Relaxed structures from a DFT study of F on O's site in amorphous InGaZnO4 of low density (5.53 g/cm³)

They can include metastable forms and reference structures, such as a clean host or a free molecule. Learned potentials proposed many of the starting structures, and made any amorphous part.

A periodic cell (1 F, 24 Ga, 24 In, 95 O and 24 Zn atoms, charge +1), relaxed in r2SCAN:
168
Lattice="13.0894 0 0 0 13.0894 0 0 0 13.0894" pbc="T T T"
In 1.107 0.27 0.03
Ga 4.017 0.827 0.115
O 7.669 2.251 0.097
Ga 9.444 2.46 0.088
O 7.98 9.564 0.061
Zn 3.66 4.111 0.22
O 9.786 6.923 0.233
O 9.694 4.31 0.293
In 9.758 10.768 0.344
O 11.616 11.982 0.297
In 13.018 10.295 0.524
O 4.693 2.447 0.658
O 1.814 3.592 0.7
Zn 11.502 7.582 0.808
O 4.287 10.457 0.838
O 13.026 6.204 0.937
O 5.337 7.966 0.998
Zn 5.794 11.684 1.053
Ga 6.416 2.101 1.323
O 1.5 8.931 1.301
O 2.935 0.039 1.405
Zn 2.606 11.041 1.415
O 10.39 1.827 1.523
Zn 7.221 8.607 1.506
O 11.243 9.457 1.498
O 0.111 1.144 1.591
O 4.198 5.254 1.941
O 6.175 0.354 2.042
In 9.302 5.699 1.951
O 0.823 11.469 2.042
O 9.291 12.025 1.964
Ga 1.077 2.626 2.108
Ga 5.588 6.451 2.055
O 7.432 6.66 2.079
In 11.242 0.006 2.164
Zn 4.717 9.306 2.439
O 6.591 10.41 2.367
O 12.733 3.685 2.689
O 6.085 3.163 2.839
Ga 11.047 2.884 2.88
Zn 4.088 3.451 2.909
O 11.007 6.847 2.929
In 12.916 5.73 2.98
Ga 8.089 11.255 3.079
O 2.498 2.342 3.244
Zn 1.655 8.658 3.205
Zn 2.744 0.427 3.356
O 9.891 4.226 3.355
O 3.137 9.904 3.362
O 4.909 7.407 3.638
In 11.155 9.676 3.565
Zn 3.309 6.157 3.745
O 1.513 6.777 3.66
O 9.05 9.834 3.708
O 11.667 11.709 3.732
Ga 5.894 0.171 3.804
Ga 0.388 11.448 3.785
O 11.308 1.376 3.94
O 0.288 9.634 4.389
O 4.281 12.706 4.356
O 7.374 12.29 4.484
Ga 6.624 3.193 4.566
O 3.715 4.414 4.631
O 1.666 12.355 4.685
Ga 10.949 6.751 4.835
O 8.288 2.478 4.95
O 12.452 5.728 5.104
O 7.514 7.759 5.065
In 3.533 10.857 5.13
O 5.911 1.544 5.159
Ga 5.724 8.114 5.161
O 10.688 8.526 5.308
Ga 8.847 8.957 5.308
In 9.487 4.016 5.529
O 6.404 4.747 5.457
O 5.413 9.896 5.454
O 9.475 6.028 5.564
Ga 11.367 1.258 5.754
Zn 1.171 6.354 5.807
In 8.006 0.677 5.91
Zn 2.628 3.401 5.923
Ga 4.624 5.342 6.046
O 3.084 6.595 6.049
O 11.112 3.056 6.207
Ga 0.736 9.593 6.262
Zn 6.775 10.934 6.283
O 2.686 1.599 6.391
O 9.926 0.338 6.521
In 4.535 0.764 6.566
In 7.571 6.179 6.569
O 5.529 6.939 6.642
O 2.554 9.597 6.551
O 8.391 10.029 6.708
In 1.391 13.02 6.702
O 0.286 7.9 6.769
O 12.793 1.088 6.86
O 1.29 4.529 6.949
O 3.446 12.101 6.935
O 13.066 11.136 6.961
O 6.526 12.721 7.082
In 12.452 4.039 7.339
O 4.159 4.164 7.36
Zn 3.743 7.656 7.52
O 8.611 4.438 7.582
Ga 12.164 7.585 8.04
O 11.587 5.837 8.077
O 8.385 7.205 8.159
Zn 8.854 9.039 8.309
Zn 9.708 0.655 8.438
In 3.368 10.662 8.395
In 11.584 11.123 8.412
Zn 2.552 4.714 8.467
O 10.981 8.986 8.494
O 4.71 9.096 8.459
O 8.03 1.478 8.619
O 4.986 1.351 8.66
Ga 6.557 0.377 8.828
O 1.407 0.128 8.887
In 9.665 5.812 8.908
F 9.368 11.265 8.874
Zn 12.835 1.162 8.975
Zn 4.869 3.395 9.011
Zn 8.025 3.383 9.143
O 11.234 0.005 9.227
O 12.158 2.958 9.152
O 2.825 6.574 9.178
O 1.701 10.012 9.381
O 3.012 3.234 9.662
O 13.068 7.54 9.712
In 2.998 1.186 9.848
Zn 1.855 8.214 9.849
O 6.409 4.101 9.86
Ga 5.785 8.729 9.9
O 7.633 9.123 9.991
O 3.603 12.115 10.011
O 6.59 12.111 10.025
O 9.583 4.212 10.351
O 5.348 7.03 10.421
O 12.229 10.863 10.384
In 1.128 11.684 10.502
Zn 13.034 5.872 10.586
Ga 11.198 3.256 10.685
O 10.226 6.89 10.696
In 11.586 8.82 10.68
In 8.255 11.005 10.725
Ga 6.18 5.476 11.049
Ga 3.479 6.361 10.966
Ga 5.045 11.735 11.072
O 5.293 9.926 11.236
O 0.075 0.415 11.251
In 11.178 12.913 11.446
O 9.913 9.677 11.488
O 12.12 4.577 11.593
O 10.5 1.901 11.699
O 1.626 5.794 11.675
O 7.774 6.085 11.713
O 2.945 8.053 11.675
In 8.577 8.052 11.794
O 2.743 1.054 11.914
O 4.51 5.124 11.897
Ga 9.613 5.471 11.948
O 9.239 12.286 11.924
O 12.67 8.506 12.423
O 1.453 11.326 12.529
O 5.32 12.749 12.559
Zn 4.356 8.989 12.675
Zn 0.461 4.558 12.916
In 1.362 7.456 13.004

A periodic cell (1 F, 24 Ga, 24 In, 95 O and 24 Zn atoms, charge +1), relaxed in HSE06:
168
Lattice="13.0894 0 0 0 13.0894 0 0 0 13.0894" pbc="T T T"
In 1.108 0.273 0.013
Ga 4.009 0.825 0.097
O 7.674 2.239 0.127
Ga 9.441 2.458 0.092
O 8.017 9.533 0.077
Zn 3.684 4.111 0.229
O 9.781 6.907 0.223
O 9.675 4.307 0.277
In 9.754 10.767 0.335
O 11.599 11.977 0.294
In 13.002 10.303 0.537
O 4.701 2.434 0.633
O 1.828 3.59 0.694
Zn 11.486 7.578 0.832
O 4.277 10.458 0.845
O 13.043 6.215 0.945
O 5.341 7.97 1.025
Zn 5.773 11.692 1.052
Ga 6.402 2.089 1.329
O 1.479 8.946 1.301
O 2.929 0.039 1.385
Zn 2.587 11.043 1.391
O 10.409 1.828 1.513
Zn 7.225 8.597 1.513
O 11.237 9.464 1.515
O 0.117 1.15 1.561
In 9.295 5.673 1.937
O 6.162 0.348 2.046
O 4.217 5.248 1.953
O 0.812 11.472 2.045
O 9.297 12.019 1.953
In 11.241 0.011 2.149
Ga 1.083 2.626 2.091
Ga 5.594 6.454 2.075
O 7.436 6.636 2.08
Zn 4.714 9.319 2.443
O 6.592 10.414 2.357
O 12.743 3.692 2.672
Ga 11.063 2.887 2.869
O 6.066 3.128 2.859
Zn 4.078 3.461 2.937
O 10.997 6.79 2.89
In 12.932 5.73 2.976
Ga 8.079 11.269 3.061
O 2.493 2.335 3.228
Zn 1.639 8.673 3.207
Zn 2.741 0.422 3.345
O 9.878 4.198 3.34
O 3.138 9.898 3.379
In 11.133 9.726 3.566
O 1.521 6.783 3.653
O 4.918 7.395 3.657
O 9.039 9.866 3.718
O 11.67 11.734 3.721
Ga 5.881 0.172 3.805
Zn 3.313 6.163 3.76
Ga 0.388 11.458 3.787
O 11.32 1.383 3.928
O 4.274 12.694 4.344
O 0.27 9.653 4.391
O 7.373 12.305 4.463
Ga 6.613 3.185 4.58
O 3.7 4.418 4.652
O 1.654 12.364 4.693
Ga 10.935 6.743 4.79
O 8.272 2.487 4.981
O 12.456 5.763 5.074
O 7.511 7.753 5.067
In 3.536 10.857 5.132
O 5.904 1.531 5.167
Ga 5.723 8.108 5.177
O 10.672 8.516 5.25
Ga 8.839 8.954 5.292
In 9.505 4.003 5.517
O 6.395 4.734 5.473
O 9.473 6.006 5.53
O 5.409 9.889 5.468
Ga 11.386 1.273 5.739
Zn 1.169 6.372 5.814
In 8.013 0.664 5.878
Zn 2.625 3.409 5.968
Ga 4.623 5.341 6.056
O 3.091 6.599 6.074
O 11.154 3.078 6.174
Ga 0.72 9.609 6.259
Zn 6.773 10.925 6.301
O 2.701 1.595 6.401
O 9.925 0.383 6.502
O 2.529 9.645 6.546
In 4.543 0.761 6.577
In 7.586 6.165 6.55
O 5.543 6.927 6.649
O 8.385 10.005 6.702
In 1.403 13.028 6.702
O 0.281 7.918 6.778
O 12.796 1.072 6.855
O 3.462 12.107 6.932
O 1.27 4.532 6.98
O 13.046 11.136 6.973
O 6.565 12.728 7.079
In 12.443 4.037 7.37
O 4.151 4.175 7.375
O 8.636 4.439 7.576
Zn 3.778 7.609 7.575
O 11.593 5.84 8.088
O 8.397 7.183 8.137
Ga 12.173 7.587 8.052
Zn 8.855 9.017 8.302
Zn 9.723 0.666 8.415
In 3.363 10.666 8.383
In 11.587 11.107 8.423
Zn 2.553 4.709 8.488
O 10.985 8.977 8.498
O 4.703 9.105 8.472
O 5.008 1.344 8.646
O 8.048 1.481 8.669
Ga 6.582 0.382 8.826
O 1.41 0.115 8.89
In 9.672 5.812 8.904
F 9.373 11.249 8.853
Zn 12.821 1.137 8.97
Zn 4.869 3.376 9.012
O 12.123 2.935 9.146
Zn 8.025 3.393 9.139
O 2.828 6.576 9.204
O 11.224 13.07 9.233
O 1.732 10.025 9.408
O 3.014 3.198 9.653
O 13.065 7.55 9.726
In 3.002 1.162 9.84
O 6.405 4.12 9.848
Zn 1.851 8.225 9.881
Ga 5.785 8.743 9.908
O 7.634 9.122 9.99
O 3.641 12.125 9.981
O 6.616 12.115 10.022
O 9.591 4.226 10.352
O 5.342 7.049 10.429
O 12.236 10.836 10.372
In 1.105 11.676 10.504
Zn 13.036 5.881 10.603
Ga 11.195 3.259 10.694
O 10.218 6.888 10.69
In 11.58 8.817 10.688
In 8.274 11.001 10.696
Ga 6.172 5.489 11.036
Ga 3.477 6.379 10.99
Ga 5.066 11.743 11.054
O 0.059 0.394 11.248
O 5.306 9.937 11.241
O 9.909 9.675 11.477
In 11.165 12.927 11.453
O 12.152 4.553 11.582
O 10.492 1.903 11.699
O 1.623 5.827 11.688
O 7.763 6.102 11.702
O 2.943 8.06 11.702
In 8.59 8.052 11.793
O 2.733 1.037 11.897
O 4.511 5.136 11.893
Ga 9.583 5.473 11.94
O 9.246 12.264 11.908
O 12.652 8.518 12.435
O 1.423 11.333 12.527
O 5.309 12.748 12.547
Zn 4.374 8.996 12.681
Zn 0.48 4.574 12.923
In 1.342 7.482 13.009

A periodic cell (1 F, 24 Ga, 24 In, 95 O and 24 Zn atoms, charge -1), relaxed in r2SCAN:
168
Lattice="13.0894 0 0 0 13.0894 0 0 0 13.0894" pbc="T T T"
In 1.182 0.242 0.067
Ga 4.133 0.744 0.074
Ga 9.582 2.496 0.092
O 7.817 1.935 0.179
Zn 3.713 4.055 0.2
O 7.904 9.554 0.177
In 9.555 10.91 0.177
O 9.537 4.322 0.262
O 9.764 6.908 0.28
O 11.561 11.955 0.297
O 4.832 2.395 0.498
In 12.965 10.29 0.525
O 1.858 3.553 0.663
Zn 11.485 7.598 0.767
O 4.333 10.45 0.812
O 13.044 6.173 0.955
Zn 5.885 11.59 1.035
O 5.334 7.943 1.052
O 1.55 8.933 1.303
Zn 2.599 10.944 1.339
Ga 6.444 2.061 1.359
O 3.035 13.072 1.364
O 10.536 1.827 1.48
O 0.197 1.113 1.639
Zn 7.274 8.512 1.582
O 11.348 9.388 1.581
O 4.197 5.214 1.916
O 6.149 0.322 2.035
In 9.322 5.692 1.994
O 0.85 11.457 2.026
O 9.241 12.016 1.956
Ga 1.154 2.61 2.098
Ga 5.568 6.418 2.092
O 7.417 6.595 2.146
In 11.216 13.028 2.153
Zn 4.751 9.32 2.45
O 6.589 10.385 2.457
O 12.834 3.664 2.745
O 6.128 3.211 2.781
Ga 11.158 2.837 2.889
Zn 4.106 3.5 2.944
In 12.9 5.722 3.003
O 11.03 6.819 2.975
Ga 8.113 11.221 3.139
O 2.603 2.298 3.184
Zn 1.638 8.657 3.203
Zn 2.786 0.373 3.312
O 9.959 4.147 3.293
O 3.155 9.86 3.368
In 11.169 9.62 3.601
O 1.467 6.782 3.716
O 4.902 7.356 3.68
O 11.671 11.675 3.726
Ga 5.912 0.133 3.812
O 9.09 9.848 3.816
Ga 0.392 11.441 3.763
O 11.335 1.323 3.929
Zn 3.28 6.216 3.874
O 0.303 9.634 4.408
O 4.294 12.661 4.357
Ga 6.612 3.186 4.539
O 7.4 12.317 4.5
O 3.701 4.425 4.652
O 1.675 12.343 4.661
O 8.265 2.446 4.9
Ga 10.915 6.717 4.874
O 7.495 7.821 5.034
O 5.841 1.573 5.083
In 3.5 10.837 5.135
O 12.408 5.673 5.174
Ga 5.71 8.123 5.185
O 9.332 5.954 5.256
O 6.396 4.732 5.445
O 10.689 8.481 5.375
Ga 8.855 8.962 5.43
In 9.473 3.97 5.476
O 5.371 9.892 5.469
Ga 11.346 1.218 5.751
Zn 1.153 6.367 5.853
In 7.984 0.71 5.997
Zn 2.629 3.417 5.974
O 3.094 6.604 6.041
Ga 4.649 5.332 6.068
O 11.092 3.03 6.186
O 2.656 1.594 6.33
Ga 0.733 9.598 6.282
Zn 6.717 10.955 6.3
O 9.94 0.254 6.461
In 4.498 0.747 6.516
In 7.608 6.213 6.502
O 2.547 9.57 6.562
O 5.553 6.923 6.661
O 8.325 10.088 6.739
In 1.38 13.006 6.697
O 12.8 1.093 6.822
O 0.271 7.907 6.785
O 3.387 12.091 6.94
O 1.279 4.553 6.955
O 13.086 11.156 6.966
O 6.385 12.733 7.022
In 12.398 4.139 7.257
O 4.128 4.177 7.377
O 8.61 4.509 7.545
Zn 3.717 7.644 7.539
O 8.732 7.385 7.786
O 11.53 5.896 8.036
Ga 12.124 7.636 8.055
O 8.004 1.458 8.224
Zn 9.623 0.396 8.417
O 4.688 9.077 8.435
Zn 8.767 9.258 8.448
In 3.366 10.651 8.411
In 11.614 11.175 8.442
Zn 2.51 4.703 8.505
O 4.914 1.383 8.597
O 11.034 9.061 8.556
F 9.508 11.372 8.69
Ga 6.504 0.406 8.789
O 1.387 0.182 8.893
Zn 12.821 1.257 8.883
In 9.611 5.921 8.906
Zn 8.04 3.336 9.048
Zn 4.867 3.394 9.017
O 12.202 3.075 9.109
O 11.272 0.105 9.239
O 2.766 6.575 9.168
O 1.674 10.018 9.382
O 3.008 3.244 9.69
O 13.051 7.545 9.723
In 3.018 1.178 9.839
O 6.439 4.125 9.799
Zn 1.833 8.227 9.886
Ga 5.791 8.683 9.863
O 7.599 8.847 9.929
O 6.558 12.083 9.902
O 3.578 12.08 10.047
O 9.552 4.27 10.308
O 5.267 6.974 10.338
O 12.246 10.939 10.43
In 1.164 11.717 10.521
Ga 11.182 3.341 10.616
Zn 13.013 5.898 10.613
O 10.174 6.929 10.703
In 11.596 8.874 10.705
Ga 3.463 6.337 10.95
Ga 6.172 5.49 11.006
Ga 5.137 11.643 10.973
O 5.204 9.839 11.189
O 0.129 0.419 11.333
In 7.627 0.675 11.418
In 11.218 12.92 11.422
O 12.125 4.587 11.609
O 10.532 1.971 11.651
O 1.626 5.775 11.675
O 7.708 6.171 11.725
O 2.942 8.022 11.691
In 8.502 8.239 11.73
O 10.036 9.635 11.703
O 2.833 0.991 11.91
O 4.514 5.096 11.876
O 9.223 12.528 11.932
Ga 9.51 5.564 11.953
O 12.721 8.479 12.421
O 1.459 11.283 12.549
O 5.534 12.713 12.486
Zn 4.389 8.937 12.685
Zn 0.497 4.541 12.902
In 1.377 7.436 13.03

A periodic cell (1 F, 24 Ga, 24 In, 95 O and 24 Zn atoms, charge -1), relaxed in HSE06:
168
Lattice="13.0894 0 0 0 13.0894 0 0 0 13.0894" pbc="T T T"
In 1.196 0.267 0.045
Ga 4.143 0.741 0.024
O 7.824 1.912 0.149
Ga 9.59 2.484 0.071
In 9.511 10.935 0.12
Zn 3.746 4.051 0.193
O 9.514 4.301 0.242
O 7.937 9.517 0.17
O 9.774 6.876 0.275
O 11.533 11.929 0.289
O 4.871 2.384 0.413
In 12.952 10.295 0.565
O 1.875 3.552 0.657
Zn 11.479 7.581 0.825
O 4.321 10.449 0.832
O 13.076 6.176 0.977
Zn 5.847 11.607 1.033
O 5.328 7.948 1.101
Ga 6.439 2.06 1.331
O 1.566 8.944 1.3
Zn 2.576 10.96 1.269
O 3.043 13.085 1.319
O 10.558 1.818 1.445
O 0.213 1.122 1.613
Zn 7.26 8.515 1.58
O 11.428 9.345 1.68
O 4.251 5.184 1.88
O 9.248 12 1.911
O 6.099 0.332 1.989
In 9.303 5.657 1.975
O 0.862 11.456 2.044
Ga 1.166 2.615 2.085
Ga 5.574 6.412 2.122
O 7.423 6.583 2.14
In 11.2 13.022 2.129
O 6.604 10.393 2.44
Zn 4.741 9.341 2.46
O 12.836 3.668 2.733
O 6.146 3.185 2.769
Ga 11.164 2.834 2.859
O 11.012 6.724 2.942
Zn 4.103 3.536 2.967
In 12.917 5.717 3.018
Ga 8.102 11.269 3.121
O 2.612 2.301 3.169
Zn 1.609 8.689 3.206
Zn 2.809 0.373 3.288
O 9.907 4.087 3.258
O 3.177 9.8 3.44
O 1.455 6.804 3.74
O 4.93 7.326 3.725
In 11.159 9.698 3.653
O 11.691 11.724 3.719
Ga 5.893 0.171 3.786
Ga 0.408 11.467 3.776
O 11.323 1.33 3.902
O 9.1 9.97 3.893
Zn 3.271 6.297 3.988
O 4.3 12.619 4.298
O 0.288 9.673 4.432
O 7.446 12.465 4.38
Ga 6.593 3.174 4.541
O 3.693 4.459 4.665
O 1.684 12.364 4.675
Ga 10.885 6.719 4.832
O 5.742 1.604 5.039
O 8.221 2.439 4.97
O 7.508 7.84 5.04
O 12.393 5.709 5.171
O 9.327 5.918 5.226
Ga 5.724 8.132 5.216
In 3.53 10.844 5.151
O 10.647 8.476 5.337
In 9.477 3.943 5.443
O 6.4 4.728 5.439
Ga 8.826 9.018 5.446
O 5.38 9.886 5.57
Ga 11.373 1.235 5.72
Zn 1.14 6.401 5.883
In 8.02 0.656 5.973
Zn 2.639 3.424 5.991
O 11.126 3.055 6.137
Ga 4.673 5.327 6.079
O 3.103 6.618 6.086
Ga 0.73 9.631 6.299
O 2.697 1.602 6.354
O 9.971 0.288 6.451
In 7.635 6.206 6.476
In 4.536 0.761 6.552
O 2.531 9.634 6.573
O 5.582 6.908 6.672
Zn 6.602 10.879 6.663
In 1.415 13.029 6.694
O 12.826 1.101 6.781
O 0.259 7.944 6.808
O 8.28 10.054 6.818
O 1.267 4.562 6.958
O 13.071 11.176 6.983
O 3.43 12.108 6.951
O 6.429 12.784 6.986
In 12.389 4.16 7.247
O 4.138 4.187 7.388
O 8.638 4.508 7.519
Zn 3.775 7.597 7.612
O 8.739 7.339 7.795
O 11.555 5.903 8.067
Ga 12.129 7.648 8.084
O 8.023 1.444 8.261
Zn 9.65 0.408 8.402
In 3.364 10.659 8.413
Zn 2.514 4.699 8.503
O 4.694 9.091 8.458
Zn 8.805 9.195 8.484
In 11.627 11.18 8.458
O 4.93 1.361 8.63
O 11.032 9.065 8.582
F 9.535 11.402 8.661
Zn 12.815 1.263 8.832
O 1.383 0.196 8.877
Ga 6.528 0.37 8.86
In 9.629 5.898 8.904
Zn 8.027 3.341 8.981
Zn 4.862 3.37 9.026
O 12.178 3.076 9.078
O 11.289 0.107 9.243
O 2.767 6.575 9.187
O 1.679 10.017 9.386
O 6.264 11.799 9.525
O 2.999 3.224 9.671
In 3.006 1.17 9.825
O 6.446 4.106 9.796
O 13.042 7.564 9.753
Zn 1.831 8.233 9.912
Ga 5.804 8.698 9.886
O 7.612 8.815 9.954
O 3.478 12.055 10.092
O 9.556 4.261 10.295
O 5.269 6.977 10.323
O 12.258 10.942 10.428
In 1.18 11.713 10.527
Ga 11.185 3.337 10.6
Zn 12.993 5.909 10.633
O 10.171 6.907 10.702
In 11.614 8.898 10.729
Ga 5.101 11.602 10.912
Ga 6.172 5.49 10.98
Ga 3.464 6.347 10.96
O 5.206 9.815 11.227
O 0.131 0.4 11.338
In 7.583 0.679 11.439
In 11.229 12.919 11.414
O 10.514 1.963 11.619
O 12.14 4.556 11.602
O 1.611 5.805 11.681
O 7.702 6.156 11.72
O 2.941 8.015 11.715
In 8.53 8.209 11.736
O 10.038 9.628 11.7
O 4.515 5.092 11.842
O 2.829 1.013 11.887
Ga 9.498 5.548 11.942
O 9.218 12.543 11.89
O 5.523 12.678 12.414
O 12.704 8.495 12.453
O 1.426 11.294 12.565
Zn 4.393 8.923 12.715
Zn 0.519 4.555 12.904
In 1.36 7.455 13.038

A periodic cell (24 Ga, 24 In, 96 O and 24 Zn atoms), relaxed in r2SCAN:
168
Lattice="13.0894 0 0 0 13.0894 0 0 0 13.0894" pbc="T T T"
Ga 4.133 0.704 0.055
O 7.816 1.719 0.052
Ga 9.574 2.395 0.1
Zn 3.749 4.054 0.171
O 9.252 4.194 0.235
O 8.009 9.463 0.23
O 9.761 6.791 0.278
In 9.724 10.735 0.259
O 11.636 11.986 0.266
O 4.886 2.342 0.395
In 13 10.287 0.52
O 1.887 3.584 0.561
Zn 11.478 7.585 0.576
O 12.987 6.208 0.943
O 4.42 10.422 0.882
O 5.454 7.91 1.145
Zn 5.97 11.521 1.147
Ga 6.465 1.974 1.281
O 1.474 8.948 1.319
Zn 2.651 10.91 1.349
O 3.063 13.004 1.319
O 11.243 9.397 1.407
O 0.225 1.17 1.494
O 10.478 1.849 1.585
Zn 7.359 8.434 1.637
O 4.304 5.134 1.867
In 9.263 5.57 1.913
O 6.236 0.246 2.018
Ga 1.277 2.6 2.011
O 0.907 11.469 1.998
O 9.302 11.89 2.002
Ga 5.609 6.357 2.142
In 11.236 13.012 2.16
O 7.464 6.525 2.255
Zn 4.824 9.258 2.512
O 6.739 10.258 2.55
O 6.225 3.144 2.69
Ga 11.345 2.862 2.911
Zn 4.189 3.498 2.947
O 13.082 3.602 2.868
O 10.679 4.575 2.975
In 12.793 5.685 3.001
O 2.75 2.231 3.05
Zn 1.672 8.575 3.192
Zn 2.868 0.324 3.271
O 11.188 7.219 3.28
Ga 8.295 11.032 3.251
O 3.2 9.783 3.377
In 11.291 9.372 3.512
O 11.707 11.532 3.614
O 1.449 6.725 3.726
O 4.968 7.301 3.742
Ga 0.423 11.399 3.735
Ga 6.032 0.052 3.799
O 11.493 1.294 3.909
Zn 3.275 6.258 4.028
O 9.348 9.809 4.132
O 4.394 12.629 4.334
Ga 6.81 3.114 4.415
O 0.311 9.566 4.381
O 7.492 12.196 4.523
O 8.514 2.442 4.617
O 1.742 12.293 4.619
O 3.746 4.402 4.652
O 6.053 1.495 5.048
Ga 10.838 6.456 4.972
O 7.627 7.911 5.128
In 3.574 10.822 5.112
Ga 5.808 8.135 5.194
O 9.307 5.532 5.269
O 12.456 5.601 5.256
O 6.494 4.577 5.453
O 5.468 9.901 5.507
Ga 11.455 1.186 5.736
In 8.213 0.663 5.817
Ga 9.034 8.931 5.766
Zn 1.146 6.352 5.873
O 10.777 8.158 5.857
Zn 2.653 3.404 6.005
Ga 4.755 5.215 6.046
O 11.107 2.991 6.135
O 3.098 6.567 6.081
In 9.191 3.66 6.197
Ga 0.752 9.586 6.234
O 2.796 1.561 6.257
Zn 6.831 10.968 6.32
In 7.66 6.216 6.436
O 10.13 0.085 6.466
In 4.649 0.726 6.491
O 2.558 9.58 6.496
O 5.609 6.846 6.599
In 1.485 13.013 6.644
O 12.871 1.049 6.863
O 8.477 10.239 6.942
O 0.038 11.178 6.852
O 3.517 12.069 6.933
O 1.284 4.497 6.98
O 0.322 7.958 7.001
O 6.634 12.791 7.094
In 12.371 4.18 7.191
O 8.413 2.076 7.436
O 4.157 4.16 7.401
Zn 3.867 7.495 7.595
Ga 11.629 7.763 7.61
O 8.831 7.462 7.681
O 8.309 4.704 7.845
O 11.299 5.905 7.808
In 11.563 11.369 8.181
In 3.352 10.548 8.347
Zn 9.673 1.021 8.352
O 4.764 9.05 8.374
O 10.846 9.34 8.442
Zn 2.495 4.654 8.519
O 4.966 1.32 8.605
Zn 8.732 9.206 8.567
O 1.412 0.091 8.834
Ga 6.571 0.387 8.833
Zn 1.329 8.022 8.925
Zn 12.832 1.195 8.952
O 12.028 2.979 9.044
Zn 4.831 3.351 9.05
In 9.546 5.956 8.968
O 2.667 6.581 9.074
O 11.039 0.08 9.17
Zn 7.955 3.275 9.282
O 1.666 9.861 9.308
O 12.62 7.523 9.489
O 2.954 3.138 9.631
In 3.028 1.088 9.783
O 7.894 1.304 9.793
Ga 5.748 8.622 9.873
O 6.324 3.993 9.998
O 7.56 8.771 9.968
O 3.565 11.963 10.014
O 6.543 12.14 10.083
O 5.171 6.909 10.187
O 12.221 11.048 10.208
O 9.509 4.214 10.363
In 1.182 11.605 10.419
Ga 11.159 3.306 10.636
Zn 12.742 6.047 10.632
In 11.638 9.038 10.552
O 10.045 6.861 10.752
Ga 3.311 6.435 10.903
Ga 6.027 5.476 11.025
Ga 5.061 11.549 11.016
O 0.114 0.421 11.165
O 5.228 9.766 11.23
In 11.222 12.874 11.377
O 1.439 5.891 11.519
In 7.586 0.24 11.614
O 12.064 4.579 11.61
O 10.035 9.607 11.598
O 10.551 1.903 11.681
In 8.519 8.181 11.748
O 4.344 5.119 11.795
O 7.572 6.154 11.761
O 2.865 0.895 11.851
Ga 9.346 5.452 11.939
O 3.092 7.907 11.987
O 9.29 12.335 11.975
O 12.714 8.519 12.301
O 1.438 11.273 12.463
O 5.571 12.649 12.502
Zn 0.523 4.59 12.817
Zn 4.503 8.864 12.79
In 1.159 0.218 13.046
In 1.35 7.471 12.993
